Relaxed structures from a DFT study of Sn on N's site at the I2 stacking fault on (0001) in InN (P63mc)

They can include metastable forms and reference structures, such as a clean host or a free molecule. Learned potentials proposed many of the starting structures, and made any amorphous part.

A guest at one site (In96N95Sn, charge -1), relaxed in r2SCAN:
192
Lattice="10.6427 -6.1446 0 0 12.2892 0 -1.7738 -1.0241 22.9259" pbc="T T T"
In 3.868 -0.177 0.134
In 1.78 3.44 0.134
In 10.323 5.961 0.131
N 5.336 -3.083 2.171
N 8.874 -3.075 2.165
N 7.113 -0.007 2.173
N 5.317 3.071 2.166
N 8.854 3.061 2.171
N 7.077 6.138 2.171
N -0.002 6.164 2.171
N 3.55 6.164 2.173
N 1.774 9.223 2.165
N -0.075 -0.043 2.289
N 3.622 -0.042 2.289
N 1.774 3.159 2.289
In 1.772 1.024 2.752
In 8.826 -5.105 2.903
In 3.555 -2.092 2.902
In 7.1 -2.051 2.86
In 5.364 1.041 2.904
In 8.87 1.025 2.879
In -0.035 4.126 2.902
In 3.583 4.126 2.904
In 7.092 4.095 2.86
In 1.773 7.175 2.86
In 5.322 7.17 2.879
In -0.009 10.197 2.903
N 7.094 -2.048 5.031
N 1.773 1.024 4.962
N 8.87 1.025 5.044
N 7.097 4.098 5.03
N 1.773 7.169 5.031
N 5.322 7.17 5.044
N 8.852 -5.111 5.064
N 3.548 -2.067 5.063
N 5.338 1.034 5.064
N -0.017 4.107 5.063
N 3.564 4.107 5.064
N -0.001 10.222 5.064
In 5.33 -3.073 5.733
In 8.861 -3.067 5.741
In 0.009 0.006 5.68
In 3.538 0.006 5.679
In 7.102 -0.006 5.73
In 1.773 3.062 5.679
In 5.331 3.079 5.741
In 8.86 3.072 5.734
In 7.09 6.138 5.734
In 0.003 6.153 5.733
In 3.545 6.154 5.73
In 1.774 9.208 5.741
N 5.326 -3.072 7.895
N 8.869 -3.072 7.9
N 0.002 0.002 7.857
N 3.543 0.002 7.857
N 7.098 -0.003 7.89
N 1.772 3.069 7.857
N 5.324 3.074 7.9
N 8.864 3.074 7.896
N 0.002 6.149 7.895
N 7.094 6.141 7.896
N 3.546 6.15 7.89
N 1.773 9.217 7.9
In 8.876 -5.126 8.567
In 3.549 -2.04 8.568
In 7.098 -2.048 8.584
In 1.773 1.024 8.556
In 5.316 1.018 8.56
In 8.868 1.025 8.578
In 0.007 4.094 8.567
In 3.539 4.096 8.56
In 7.094 4.096 8.591
In 1.775 7.172 8.584
In 5.321 7.168 8.578
In -0.002 10.25 8.567
N 8.873 -5.124 10.74
N 3.549 -2.045 10.74
N 7.101 -2.046 10.746
N 1.772 1.024 10.729
N 5.319 1.017 10.729
N 8.865 1.027 10.742
N 0.003 4.097 10.74
N 3.54 4.099 10.729
N 1.778 7.174 10.746
N 5.322 7.165 10.742
N -0.002 10.247 10.74
N 7.093 4.096 10.757
In 7.095 -4.097 11.428
In 1.775 -1.022 11.437
In 5.326 -1.027 11.439
In 8.874 -1.019 11.439
In 0.002 2.049 11.437
In 3.549 2.05 11.419
In 7.086 2.042 11.439
In 1.774 5.127 11.439
In 5.311 5.116 11.439
In 8.868 5.121 11.446
In -0.001 8.194 11.428
In 3.554 8.195 11.439
N 7.086 -4.092 13.589
N 1.778 -1.025 13.611
N 5.332 -1.03 13.603
N 8.87 -1.012 13.603
N 7.082 2.04 13.603
N 0.001 2.054 13.611
N 3.556 2.054 13.581
N 1.774 5.134 13.603
N 5.307 5.114 13.603
N 8.863 5.118 13.618
N -0.001 8.184 13.589
N 3.559 8.189 13.603
In 5.322 -3.072 14.318
In 8.852 -3.061 14.28
In 0 0.001 14.301
In 3.566 0.011 14.278
In 7.096 -0.001 14.32
In 1.792 3.084 14.278
In 5.319 3.072 14.317
In 8.866 3.05 14.28
In 0 6.146 14.318
In 3.546 6.147 14.32
In 7.074 6.154 14.28
In 1.774 9.198 14.28
N 8.833 -3.049 16.431
N 3.585 0.021 16.43
N 8.866 3.029 16.431
N 1.81 3.096 16.43
N 7.056 6.164 16.431
N 1.775 9.176 16.431
N 5.322 -3.072 16.48
N 0 0.001 16.481
N 7.095 0 16.481
N 5.319 3.072 16.479
N 0 6.147 16.48
N 3.547 6.146 16.481
In 1.831 -1.056 17.047
In 0 2.115 17.047
In 8.811 5.088 17.045
In 7.098 -4.098 17.184
In 5.325 -1.026 17.181
In 8.869 -1.019 17.182
In 3.544 2.047 17.184
In 7.09 2.046 17.182
In 1.774 5.126 17.181
In 5.316 5.118 17.182
In 0 8.197 17.184
In 3.551 8.191 17.182
N 1.854 -1.069 19.181
N 0 2.141 19.181
N 8.787 5.074 19.179
N 5.326 -1.034 19.341
N 8.876 -1.015 19.342
N 7.083 2.049 19.342
N 1.767 5.13 19.341
N 5.315 5.111 19.342
N 3.558 8.195 19.342
N 7.117 -4.109 19.353
N 3.525 2.036 19.353
N 0 8.219 19.353
In -0.002 0 19.546
In 5.339 -3.082 20.048
In 8.896 -3.072 20.048
In 3.535 -0.023 20.049
In 7.095 0 20.029
In 1.747 3.073 20.049
In 5.303 3.063 20.048
In 8.854 3.096 20.049
In 3.547 6.146 20.029
In 7.108 6.121 20.049
In 0 6.166 20.048
In 1.787 9.241 20.048
Sn -0.002 -0.001 22.141
N 5.369 -3.099 22.219
N 8.818 -2.94 22.216
N 3.697 -0.02 22.216
N 7.097 -0.003 22.186
N 5.275 3.046 22.22
N 8.776 2.955 22.215
N 1.83 3.212 22.216
N 3.546 6.149 22.186
N 6.947 6.124 22.215
N 0 6.2 22.219
N 1.863 9.108 22.216
In 7.149 -4.128 22.909
In 5.416 -1.068 22.923
In 8.863 -0.924 22.921
In 3.495 2.019 22.909
In 7.01 1.989 22.921
In 5.227 5.078 22.921
In 1.782 5.225 22.923
In 3.631 8.139 22.921
In -0.001 8.256 22.909
